Relaxed structures from a DFT study of N on O's site in amorphous In-Zn oxide (In:Zn = 5:1)

They can include metastable forms and reference structures, such as a clean host or a free molecule. Learned potentials proposed many of the starting structures, and made any amorphous part.

A periodic cell (In60NO101Zn12, charge +1), relaxed in r2SCAN:
174
Lattice="13.3101 0 0 0 13.3101 0 0 0 13.3101" pbc="T T T"
O 12.57 5.498 0.033
In 2.377 8.824 0.138
O 12.066 12.634 0.12
In 12.723 10.497 0.355
O 6.655 0.275 0.458
In 5.638 2.152 0.516
In 9.864 2.482 0.519
O 2.93 12.559 0.534
In 7.914 5.068 0.728
O 3.551 2.161 0.757
Zn 11.129 6.787 0.77
O 7.989 8.856 0.862
O 9.649 11.997 0.93
O 0.27 1.806 0.991
In 5.813 8.865 1.032
In 0.002 3.861 1.121
In 3.522 5.373 1.159
O 5.385 6.763 1.201
O 7.697 3.037 1.284
O 2.175 7.008 1.262
O 1.109 9.976 1.434
In 2.072 0.917 1.492
O 3.864 9.337 1.637
In 9.554 10.11 1.728
O 9.471 6.029 1.816
O 11.254 3.457 1.92
N 6.553 6.198 1.907
In 8.048 13.043 1.861
O 9.865 1.063 2.142
In 2.993 11.237 2.122
In 11.369 12.835 2.069
O 11.829 10.8 2.369
O 12.022 6.795 2.557
O 7.752 11.146 2.638
O 5.42 1.931 2.703
In 8.09 7.57 2.715
O 1.283 12.47 2.727
O 0.93 4.747 2.803
In 0.836 6.861 2.906
O 4.069 4.917 3.084
In 10.746 5.033 3.246
O 6.068 8.739 3.155
O 9.728 8.723 3.194
In 7.483 2.73 3.35
O 2.075 1.915 3.461
In 0.336 10.471 3.467
O 4.55 11.871 3.459
O 7.539 0.677 3.738
In 3.928 2.999 3.736
O 12.147 0.431 3.786
In 10.885 2.128 3.792
In 3.946 8.472 3.834
In 5.982 5.619 3.873
O 2.425 10.073 3.923
In 5.41 0.315 4.101
O 9.27 3.531 4.131
In 6.398 10.617 4.091
In 11.301 8.005 4.319
O 0.011 8.512 4.278
In 0.828 3.464 4.442
In 0.834 0.165 4.484
O 2.328 7.082 4.493
O 12.1 3.764 4.566
O 7.712 6.737 4.643
O 6.224 3.735 4.667
O 9.687 11.748 5.024
O 10.775 6.06 5.063
O 4.92 6.924 5.106
O 13.136 11.575 5.258
O 4.772 9.746 5.429
O 10.108 1.143 5.508
O 4.564 1.726 5.451
O 2.673 3.808 5.486
In 3.346 11.248 5.479
O 6.354 12.318 5.48
O 2.496 13.079 5.628
In 8.305 13.262 5.652
Zn 6.432 7.98 5.78
In 11.379 12.688 5.76
O 0.547 1.847 5.885
O 7.308 9.714 5.886
O 10.123 8.474 6.014
In 3.537 5.635 6.093
In 1.485 8.164 6.089
Zn 9.273 2.966 6.161
Zn 11.831 4.9 6.339
In 9.037 6.51 6.291
In 2.625 1.724 6.401
In 9.251 10.321 6.467
O 7.734 1.753 6.683
In 5.945 2.841 6.652
O 1.929 10.128 6.72
Zn 13.226 10.454 6.98
O 8.252 4.603 7.088
O 10.923 3.347 7.208
O 5.07 4.637 7.202
O 13.011 8.258 7.168
In 6.192 10.97 7.215
Zn 12.391 1.962 7.391
O 2.742 6.975 7.425
O 7.268 7.257 7.438
O 11.306 10.714 7.474
O 8.154 11.956 7.494
O 11.919 0.105 7.623
O 13.289 5.105 7.597
O 4.309 11.818 7.553
O 10.543 6.409 7.889
In 11 8.528 7.984
O 3.161 1.407 8.283
In 6.572 5.491 8.414
O 9.104 9.423 8.504
Zn 7.798 1.307 8.623
O 5.855 1.702 8.634
In 9.773 4.549 8.641
In 2.527 10.914 8.579
In 0.05 6.798 8.761
In 4.582 0.033 8.996
O 0.196 2.197 9.007
O 0.41 10.915 8.974
Zn 13.063 3.992 9.24
In 7.368 8.354 9.228
In 11.922 12.052 9.193
O 3.916 9.604 9.324
O 6.6 10.315 9.273
In 3.495 7.581 9.41
O 1.489 8.043 9.531
O 8.711 2.804 9.602
In 8.561 11.319 9.555
O 5.589 7.103 9.706
O 8.332 5.615 9.808
O 8.536 0.111 9.913
In 1.851 1.398 9.88
O 11.999 8.361 9.882
O 2.75 12.537 9.931
O 11.178 3.801 10.008
O 5.823 4.395 10.084
Zn 5.02 2.655 10.173
O 13.285 5.499 10.527
O 10.599 10.951 10.531
In 10.283 1.857 10.624
In 0.463 9.408 10.62
O 3.231 2.701 10.724
O 5.52 12.559 10.712
O 11.578 0.219 10.76
In 4.961 10.51 10.897
O 8.516 8.521 11.032
In 7.636 3.855 11.099
In 10.596 8.833 11.346
O 3.234 6.675 11.428
Zn 8.635 6.622 11.471
In 5.131 5.812 11.553
In 7.223 0.166 11.714
O 6.385 2.194 11.74
O 1.373 0.716 11.787
In 11.367 4.847 11.773
O 0.276 11.051 11.843
O 8.226 11.494 11.76
O 3.073 10.187 11.973
In 2.158 12.078 11.966
O 7.108 5.743 12.243
In 1.147 6.162 12.158
O 10.458 6.79 12.172
In 10.223 12.316 12.184
O 5.882 9.382 12.345
O 9.295 0.986 12.378
O 11.548 2.664 12.409
O 0.652 8.192 12.388
Zn 7.776 9.743 12.401
In 12.813 1.021 12.454
Zn 3.053 3.173 12.507
O 9.272 4.122 12.536
O 4.719 4.342 13.065
O 1.829 4.493 13.28
O 10.922 9.488 13.296

A periodic cell (In60NO101Zn12, charge +1), relaxed in HSE06:
174
Lattice="13.3101 0 0 0 13.3101 0 0 0 13.3101" pbc="T T T"
O 12.565 5.465 0.017
O 12.046 12.661 0.122
In 2.343 8.855 0.188
In 12.696 10.544 0.367
O 6.674 0.259 0.464
In 5.654 2.111 0.531
In 9.867 2.479 0.521
O 2.895 12.565 0.533
O 3.586 2.139 0.713
In 7.893 5.063 0.732
Zn 11.122 6.708 0.786
O 0.325 1.852 0.927
O 7.97 8.88 0.879
O 9.641 12.006 0.945
In 5.799 8.882 1.048
In 0.023 3.883 1.132
In 3.543 5.42 1.163
O 5.416 6.782 1.222
O 7.672 3.044 1.299
O 2.216 7.051 1.335
O 1.07 9.997 1.438
In 2.09 0.941 1.48
O 3.858 9.372 1.656
In 9.53 10.121 1.725
O 9.462 5.992 1.827
O 11.267 3.447 1.925
N 6.56 6.215 1.911
In 8.046 13.038 1.879
O 9.859 1.072 2.142
In 2.995 11.272 2.137
In 11.349 12.844 2.07
O 11.828 10.829 2.373
O 12.029 6.757 2.57
O 5.411 1.917 2.716
In 8.094 7.566 2.707
O 7.768 11.159 2.679
O 1.292 12.501 2.721
O 0.922 4.757 2.821
In 0.837 6.864 2.928
O 4.094 4.904 3.063
O 9.752 8.697 3.14
O 6.059 8.754 3.159
In 10.75 5.011 3.255
O 2.091 1.945 3.436
In 7.49 2.723 3.354
O 4.575 11.884 3.44
In 0.327 10.475 3.468
O 7.535 0.682 3.744
In 3.938 3.006 3.732
O 12.15 0.436 3.772
In 10.893 2.122 3.795
In 3.932 8.494 3.833
In 5.989 5.626 3.864
O 2.411 10.109 3.918
In 5.407 0.317 4.113
O 9.281 3.511 4.128
In 6.382 10.624 4.095
In 11.29 7.99 4.309
O 13.294 8.519 4.263
In 0.847 3.461 4.44
In 0.839 0.164 4.475
O 2.319 7.128 4.505
O 12.119 3.748 4.569
O 7.718 6.748 4.639
O 6.247 3.747 4.653
O 10.766 6.053 5.059
O 4.916 6.916 5.089
O 9.688 11.749 5.06
O 13.142 11.593 5.254
O 4.576 1.746 5.449
O 4.75 9.755 5.403
O 10.112 1.129 5.5
O 2.686 3.819 5.487
In 3.329 11.24 5.493
O 6.357 12.327 5.481
O 2.537 13.091 5.567
In 8.306 13.262 5.654
Zn 6.439 7.975 5.768
In 11.381 12.683 5.758
O 0.582 1.836 5.866
O 7.285 9.728 5.897
O 10.118 8.479 6
In 3.57 5.628 6.106
In 1.489 8.155 6.12
Zn 9.286 2.956 6.166
Zn 11.831 4.888 6.333
In 9.039 6.512 6.29
In 2.644 1.711 6.391
In 9.237 10.315 6.474
In 5.96 2.842 6.639
O 7.735 1.754 6.687
O 1.929 10.123 6.735
Zn 13.224 10.456 6.99
O 8.272 4.611 7.094
O 10.932 3.342 7.218
O 5.107 4.633 7.198
O 13.009 8.257 7.166
In 6.205 10.996 7.22
Zn 12.41 1.938 7.4
O 2.774 6.973 7.416
O 7.277 7.254 7.438
O 11.305 10.7 7.48
O 8.152 11.956 7.496
O 11.933 0.08 7.615
O 13.275 5.138 7.6
O 4.312 11.794 7.565
O 10.523 6.426 7.894
In 10.99 8.535 7.974
O 3.127 1.344 8.272
In 6.6 5.49 8.416
O 9.097 9.427 8.497
Zn 7.774 1.313 8.64
O 5.824 1.678 8.625
In 9.782 4.548 8.64
In 2.524 10.889 8.599
In 0.021 6.813 8.77
In 4.566 0.008 9.007
O 0.218 2.219 8.997
O 0.407 10.913 8.993
Zn 13.053 4.007 9.224
In 7.357 8.368 9.211
In 11.915 12.042 9.192
O 6.594 10.315 9.267
In 3.489 7.567 9.395
O 3.894 9.588 9.373
O 1.476 8.052 9.5
O 8.725 2.788 9.618
In 8.545 11.319 9.56
O 5.605 7.097 9.687
O 8.344 5.579 9.815
O 8.479 0.092 9.924
In 1.851 1.406 9.878
O 11.982 8.373 9.886
O 2.763 12.498 9.942
O 11.17 3.812 10.017
O 5.852 4.378 10.072
Zn 5.027 2.649 10.177
O 13.278 5.51 10.518
O 10.575 10.968 10.513
In 10.282 1.86 10.649
In 0.459 9.384 10.63
O 11.555 0.217 10.75
O 3.235 2.677 10.732
O 5.508 12.544 10.723
In 4.936 10.511 10.925
O 8.511 8.508 11.016
In 7.647 3.839 11.106
O 3.237 6.586 11.315
In 10.579 8.842 11.342
In 5.145 5.794 11.509
Zn 8.637 6.611 11.461
In 7.215 0.149 11.718
O 1.32 0.666 11.727
O 6.391 2.189 11.761
In 11.359 4.846 11.772
O 8.226 11.486 11.767
O 0.282 11.008 11.863
O 3.075 10.194 12.025
In 2.144 12.065 11.967
In 1.183 6.14 12.1
O 7.11 5.724 12.24
O 10.459 6.793 12.179
In 10.206 12.31 12.186
O 9.294 0.979 12.383
In 12.803 1.026 12.446
O 11.527 2.647 12.398
O 0.719 8.146 12.369
O 5.866 9.4 12.369
Zn 7.761 9.726 12.391
Zn 3.083 3.221 12.508
O 9.264 4.111 12.555
O 4.701 4.403 13.055
O 10.895 9.585 13.247
O 1.847 4.541 13.293

A periodic cell (In60NO101Zn12, net moment 1 μB), relaxed in r2SCAN:
174
Lattice="13.3101 0 0 0 13.3101 0 0 0 13.3101" pbc="T T T"
O 12.453 5.542 0.093
O 11.102 9.227 0.138
O 12.113 12.624 0.091
In 2.62 8.72 0.242
In 12.803 10.48 0.359
O 6.682 0.368 0.495
In 5.631 2.269 0.529
In 9.834 2.528 0.535
O 2.914 12.633 0.498
In 7.965 5.202 0.754
Zn 11.178 6.949 0.786
In 5.819 8.386 0.847
O 0.278 1.885 0.922
O 3.517 2.248 0.85
O 8.107 8.814 0.862
O 9.698 11.959 0.901
In 13.272 3.932 1.079
In 3.479 5.535 1.164
O 7.708 3.179 1.328
O 1.217 9.982 1.386
In 2.037 0.946 1.472
O 4.109 9.505 1.598
N 6.471 6.381 1.819
In 9.646 10.094 1.765
In 8.088 13.042 1.848
O 9.491 6.149 1.872
O 11.216 3.475 1.954
In 3.033 11.277 2.05
In 11.419 12.846 2.041
O 9.888 1.051 2.114
O 2.546 7.299 2.156
O 11.883 10.812 2.346
O 5.468 1.944 2.698
O 0.98 4.665 2.741
O 12.033 6.779 2.687
O 7.861 11.166 2.681
O 1.285 12.455 2.714
In 8.157 7.664 2.791
O 4.123 4.861 2.99
O 6.187 8.665 3.03
In 0.8 6.744 3.164
In 10.742 5.069 3.275
O 9.802 8.787 3.318
In 7.494 2.767 3.37
In 0.384 10.448 3.447
O 4.552 11.891 3.449
O 2.05 1.863 3.466
In 3.913 8.46 3.54
In 3.895 2.956 3.637
O 7.586 0.709 3.727
O 12.164 0.446 3.767
In 10.9 2.14 3.781
In 5.944 5.667 3.786
O 2.446 10.034 3.856
In 6.394 10.579 3.994
In 5.459 0.312 4.072
O 9.295 3.544 4.156
O 0.042 8.554 4.359
In 0.846 0.148 4.48
In 0.865 3.486 4.463
In 11.349 7.999 4.455
O 12.13 3.788 4.564
O 7.63 6.776 4.641
O 6.254 3.814 4.654
O 4.72 6.943 4.909
O 1.727 6.428 5.021
O 9.711 11.773 5.035
O 10.729 6.051 5.153
O 4.792 9.662 5.237
O 13.133 11.567 5.25
O 4.606 1.701 5.414
In 3.362 11.17 5.422
O 6.4 12.303 5.426
O 10.142 1.162 5.518
O 2.742 3.688 5.458
O 2.495 13.005 5.642
In 8.326 13.3 5.641
Zn 6.225 8.023 5.752
In 11.4 12.697 5.782
O 0.56 1.831 5.89
O 7.278 9.721 5.86
In 3.458 5.593 6.045
O 10.08 8.462 6.099
Zn 9.292 3.004 6.174
Zn 11.87 4.836 6.315
In 8.969 6.577 6.307
In 1.44 8.059 6.253
In 2.666 1.662 6.372
In 9.212 10.341 6.436
In 5.925 2.883 6.611
O 7.734 1.809 6.67
O 1.944 10.081 6.694
Zn 13.221 10.438 6.958
O 8.306 4.694 7.099
O 10.924 3.347 7.246
O 5.072 4.685 7.169
O 12.919 8.313 7.209
In 6.24 11.033 7.188
O 3.015 7.124 7.34
Zn 12.418 1.946 7.399
O 7.178 7.317 7.403
O 11.283 10.752 7.493
O 4.331 11.801 7.53
O 8.164 12.009 7.492
O 11.956 0.09 7.649
O 13.281 5.059 7.612
O 10.692 6.497 8.109
In 10.939 8.662 8.083
O 3.162 1.417 8.283
In 6.516 5.558 8.449
O 9.026 9.499 8.496
In 2.533 10.947 8.527
Zn 7.762 1.374 8.626
O 5.824 1.738 8.624
In 9.772 4.606 8.668
In 12.973 6.744 8.774
In 4.589 0.039 9.006
O 0.184 2.164 9.05
O 0.427 10.867 8.962
Zn 12.996 3.943 9.237
In 7.315 8.41 9.245
In 11.955 12.031 9.229
In 3.467 7.507 9.308
O 6.541 10.371 9.257
O 3.749 9.564 9.433
O 8.648 2.868 9.61
O 1.354 7.745 9.552
In 8.524 11.364 9.58
O 5.618 7.183 9.75
O 8.3 5.682 9.801
O 8.512 0.166 9.914
In 1.867 1.394 9.895
O 2.755 12.537 9.909
O 11.115 3.779 10.038
O 11.993 8.445 9.968
O 5.809 4.449 10.118
Zn 5 2.718 10.176
O 13.102 5.441 10.539
In 10.213 1.877 10.616
In 0.596 9.3 10.619
O 10.582 10.962 10.573
O 5.515 12.564 10.724
O 11.532 0.241 10.753
O 3.255 2.601 10.849
O 3.178 6.029 10.766
In 4.941 10.486 10.927
O 8.524 8.628 11.034
In 7.6 3.93 11.128
Zn 8.579 6.72 11.446
In 10.594 8.856 11.434
In 5.065 5.907 11.627
In 7.185 0.214 11.736
O 1.3 0.638 11.739
In 1.326 6.126 11.74
O 6.378 2.237 11.753
In 11.311 4.88 11.807
O 0.272 10.947 11.797
O 8.214 11.562 11.777
In 2.142 12.046 11.953
O 3.127 10.226 12.059
O 10.391 6.808 12.154
In 10.216 12.38 12.172
O 7.088 5.839 12.289
O 5.964 9.376 12.323
O 9.269 1.024 12.395
In 12.781 1.061 12.427
O 11.51 2.688 12.432
O 0.992 8.057 12.409
Zn 7.799 9.826 12.486
Zn 3.095 3.291 12.577
O 9.235 4.167 12.559
O 4.795 4.356 13.176
O 4.204 7.179 13.248
O 1.864 4.722 13.256

A periodic cell (In60NO101Zn12, net moment 1 μB), relaxed in HSE06:
174
Lattice="13.3101 0 0 0 13.3101 0 0 0 13.3101" pbc="T T T"
O 11.008 9.54 0.003
O 12.447 5.463 0.098
O 12.095 12.662 0.094
In 2.617 8.741 0.236
In 12.804 10.555 0.349
O 6.69 0.369 0.492
In 5.635 2.25 0.53
In 9.842 2.518 0.539
O 2.882 12.627 0.501
O 3.544 2.208 0.799
In 7.929 5.176 0.766
Zn 11.119 6.726 0.848
O 0.329 1.905 0.874
In 5.807 8.412 0.861
O 8.095 8.806 0.866
O 9.679 12.003 0.925
In 13.292 3.917 1.118
In 3.495 5.56 1.159
O 7.69 3.17 1.343
O 1.199 9.991 1.368
In 2.057 0.952 1.472
O 4.087 9.504 1.615
In 9.624 10.114 1.718
N 6.453 6.374 1.813
O 9.446 6.088 1.919
In 8.07 13.045 1.86
O 11.223 3.458 1.974
In 11.391 12.852 2.042
O 9.876 1.066 2.127
In 3.022 11.282 2.052
O 2.533 7.295 2.169
O 11.895 10.841 2.337
O 5.451 1.935 2.709
O 12.018 6.711 2.7
O 7.841 11.171 2.681
O 1.297 12.468 2.713
O 0.956 4.671 2.783
In 8.154 7.684 2.787
O 4.14 4.851 2.965
O 6.193 8.667 3.023
In 0.796 6.748 3.193
O 9.826 8.779 3.242
In 10.73 5.02 3.323
O 2.069 1.881 3.449
In 7.49 2.756 3.374
In 0.37 10.438 3.433
O 4.558 11.897 3.432
In 3.883 8.458 3.541
In 3.904 2.969 3.649
O 7.57 0.709 3.735
O 12.164 0.441 3.756
In 10.895 2.116 3.795
In 5.942 5.672 3.781
O 2.423 10.044 3.849
In 6.372 10.584 3.984
In 5.445 0.311 4.078
O 9.293 3.511 4.17
O 13.305 8.546 4.315
In 11.322 7.984 4.424
In 0.846 0.128 4.475
In 0.867 3.452 4.464
O 6.267 3.824 4.641
O 12.134 3.756 4.59
O 7.633 6.782 4.624
O 4.723 6.937 4.9
O 1.776 6.501 5.027
O 9.696 11.764 5.062
O 10.719 6.046 5.163
O 4.767 9.659 5.196
O 13.136 11.57 5.24
O 4.613 1.717 5.414
In 3.347 11.155 5.413
O 6.393 12.308 5.422
O 10.139 1.133 5.521
O 2.74 3.7 5.46
O 2.526 13.005 5.595
In 8.318 13.296 5.643
Zn 6.226 8.025 5.738
In 11.392 12.669 5.781
O 0.59 1.804 5.874
O 7.248 9.735 5.867
In 3.473 5.596 6.051
O 10.062 8.455 6.076
Zn 9.304 2.986 6.192
Zn 11.869 4.832 6.333
In 8.956 6.574 6.296
In 1.463 8.047 6.326
In 2.68 1.646 6.359
In 9.191 10.329 6.441
In 5.933 2.888 6.603
O 7.728 1.81 6.676
O 1.96 10.074 6.71
Zn 13.226 10.438 6.959
O 8.329 4.711 7.115
O 5.105 4.688 7.163
O 12.926 8.317 7.208
In 6.246 11.056 7.193
O 10.93 3.342 7.263
Zn 12.433 1.921 7.408
O 3.043 7.103 7.367
O 7.187 7.311 7.404
O 11.282 10.74 7.473
O 4.338 11.79 7.543
O 8.159 12.006 7.489
O 11.967 0.066 7.631
O 13.282 5.094 7.622
O 10.714 6.51 8.136
In 10.939 8.663 8.058
O 3.142 1.37 8.266
In 6.529 5.565 8.462
O 9.03 9.495 8.485
In 2.539 10.939 8.542
Zn 7.742 1.392 8.647
O 5.8 1.734 8.622
In 9.784 4.613 8.675
In 12.96 6.758 8.794
In 4.585 0.029 9.011
O 0.21 2.191 9.033
O 0.429 10.879 8.96
Zn 13.004 3.964 9.232
In 7.32 8.419 9.232
In 11.949 12.031 9.216
In 3.476 7.52 9.324
O 6.552 10.37 9.253
O 1.353 7.778 9.515
O 3.748 9.568 9.461
O 8.671 2.86 9.632
In 8.52 11.373 9.577
O 5.636 7.187 9.745
O 8.322 5.66 9.817
O 8.46 0.155 9.922
In 1.874 1.408 9.884
O 2.772 12.522 9.91
O 11.12 3.794 10.047
O 11.981 8.465 9.963
O 5.83 4.458 10.124
Zn 5.005 2.732 10.184
O 10.556 11.002 10.517
In 10.219 1.881 10.645
O 13.121 5.458 10.554
In 0.582 9.296 10.616
O 11.522 0.245 10.744
O 5.514 12.559 10.726
O 3.244 2.623 10.83
O 3.2 6.061 10.778
In 4.943 10.495 10.942
O 8.533 8.599 11.016
In 7.611 3.924 11.134
In 10.584 8.875 11.413
Zn 8.611 6.701 11.462
In 5.084 5.911 11.636
In 7.188 0.206 11.739
O 1.273 0.616 11.686
In 1.355 6.116 11.744
O 6.389 2.239 11.763
In 11.32 4.87 11.803
O 0.307 10.941 11.793
O 8.225 11.551 11.782
In 2.154 12.051 11.943
O 3.154 10.252 12.088
O 10.424 6.827 12.214
In 10.213 12.359 12.178
O 7.104 5.822 12.291
O 5.957 9.387 12.338
O 9.274 1.014 12.398
In 12.785 1.063 12.413
O 11.495 2.665 12.424
O 1.032 8.045 12.38
Zn 7.796 9.802 12.462
Zn 3.109 3.305 12.573
O 9.239 4.163 12.581
O 4.792 4.374 13.172
O 1.88 4.744 13.273
O 4.214 7.197 13.26

A periodic cell (In60NO101Zn12, charge -1), relaxed in r2SCAN:
174
Lattice="13.3101 0 0 0 13.3101 0 0 0 13.3101" pbc="T T T"
O 12.455 5.52 0.088
O 11.075 9.258 0.127
O 12.107 12.619 0.111
In 2.621 8.71 0.224
In 12.79 10.467 0.384
O 6.67 0.351 0.49
In 5.631 2.257 0.517
In 9.824 2.536 0.541
O 2.908 12.614 0.496
O 3.522 2.223 0.82
In 7.884 5.19 0.768
Zn 11.147 6.897 0.784
O 0.295 1.874 0.929
In 5.839 8.331 0.872
O 8.068 8.87 0.858
O 9.689 11.955 0.9
In 13.283 3.92 1.077
In 3.528 5.526 1.15
O 7.71 3.134 1.317
O 1.214 9.973 1.408
In 2.055 0.938 1.479
O 4.096 9.505 1.533
O 9.539 6.083 1.817
In 9.598 10.088 1.769
In 8.085 13.059 1.85
N 6.562 6.413 1.852
O 11.236 3.447 1.96
In 3.057 11.262 2.05
O 9.887 1.046 2.118
O 2.558 7.291 2.141
In 11.394 12.824 2.057
O 11.886 10.802 2.373
O 5.452 1.936 2.695
O 0.972 4.658 2.744
O 12.053 6.78 2.68
O 7.878 11.199 2.709
O 1.325 12.431 2.744
In 8.117 7.6 2.773
O 4.095 4.879 3.009
In 0.814 6.74 3.147
O 6.068 8.757 3.112
In 10.746 5.062 3.262
O 9.769 8.736 3.281
In 7.482 2.78 3.367
O 2.064 1.865 3.469
In 3.933 8.447 3.503
In 0.41 10.446 3.457
O 4.545 11.885 3.47
O 7.584 0.725 3.735
In 3.915 2.973 3.667
In 5.951 5.701 3.746
O 12.172 0.444 3.764
In 10.901 2.136 3.781
O 2.506 9.987 3.888
In 6.409 10.606 4.025
In 5.459 0.315 4.078
O 9.291 3.541 4.152
In 11.341 8.002 4.417
O 0.045 8.561 4.362
In 0.853 0.157 4.481
In 0.867 3.49 4.466
O 6.22 3.828 4.633
O 12.13 3.785 4.57
O 7.631 6.784 4.696
O 4.718 6.98 4.91
O 1.723 6.426 5.009
O 9.73 11.783 5.042
O 10.735 6.053 5.138
O 13.15 11.573 5.253
O 4.609 1.706 5.426
In 3.359 11.185 5.45
O 6.403 12.324 5.436
O 10.147 1.164 5.523
O 2.74 3.694 5.471
O 4.868 9.785 5.522
Zn 6.275 8.031 5.729
O 2.492 13.018 5.654
In 8.325 13.294 5.652
O 7.362 9.706 5.809
In 11.415 12.706 5.784
O 0.562 1.836 5.892
In 3.468 5.609 6.026
O 10.126 8.477 6.093
Zn 9.294 3.011 6.168
In 1.441 8.07 6.226
Zn 11.867 4.852 6.314
In 8.988 6.592 6.316
In 2.668 1.672 6.386
In 9.234 10.35 6.448
In 5.934 2.899 6.606
O 7.738 1.816 6.666
O 1.927 10.092 6.705
Zn 13.23 10.444 6.974
O 8.308 4.69 7.096
In 6.17 10.938 7.128
O 10.927 3.351 7.241
O 5.074 4.699 7.159
O 12.945 8.312 7.234
O 2.973 7.104 7.345
Zn 12.414 1.952 7.398
O 7.197 7.328 7.42
O 11.303 10.757 7.502
O 8.133 11.983 7.481
O 13.277 5.062 7.616
O 4.317 11.841 7.569
O 11.962 0.093 7.656
O 10.686 6.492 8.084
In 10.957 8.656 8.082
O 3.167 1.43 8.294
In 6.528 5.563 8.438
O 9.047 9.493 8.505
In 2.54 10.959 8.537
Zn 7.761 1.379 8.622
O 5.828 1.747 8.619
In 9.774 4.603 8.665
In 13.002 6.749 8.783
In 4.601 0.046 9.018
O 0.191 2.167 9.04
O 0.437 10.875 8.989
Zn 12.996 3.943 9.239
O 6.532 10.352 9.232
In 11.955 12.031 9.239
In 3.47 7.499 9.299
In 7.327 8.403 9.255
O 3.765 9.555 9.396
O 8.654 2.866 9.607
O 1.367 7.741 9.596
In 8.497 11.367 9.556
O 5.613 7.177 9.744
O 8.312 5.684 9.791
O 8.514 0.169 9.905
In 1.862 1.383 9.897
O 2.749 12.551 9.923
O 11.118 3.77 10.037
O 12.001 8.445 9.971
O 5.815 4.441 10.093
Zn 4.993 2.722 10.168
O 13.107 5.437 10.54
In 10.208 1.871 10.626
In 0.606 9.306 10.645
O 10.576 10.965 10.569
O 3.177 6.006 10.749
O 5.514 12.546 10.73
O 11.532 0.237 10.762
O 3.251 2.591 10.843
In 4.936 10.461 10.914
O 8.519 8.62 11.043
In 7.6 3.929 11.121
In 10.589 8.865 11.429
Zn 8.591 6.708 11.453
In 5.07 5.903 11.608
In 7.183 0.205 11.732
O 1.287 0.637 11.744
O 6.379 2.225 11.738
In 1.335 6.122 11.741
In 11.304 4.87 11.807
O 0.252 10.947 11.822
O 8.204 11.558 11.757
O 3.073 10.199 11.993
In 2.127 12.043 11.952
O 10.409 6.809 12.134
O 7.088 5.82 12.248
In 10.21 12.365 12.176
O 5.934 9.35 12.323
O 9.266 1.014 12.401
In 12.773 1.05 12.447
O 11.506 2.678 12.437
O 0.974 8.044 12.431
Zn 7.765 9.832 12.479
Zn 3.091 3.29 12.566
O 9.227 4.16 12.554
O 4.795 4.328 13.142
O 4.197 7.163 13.223
O 1.873 4.72 13.261
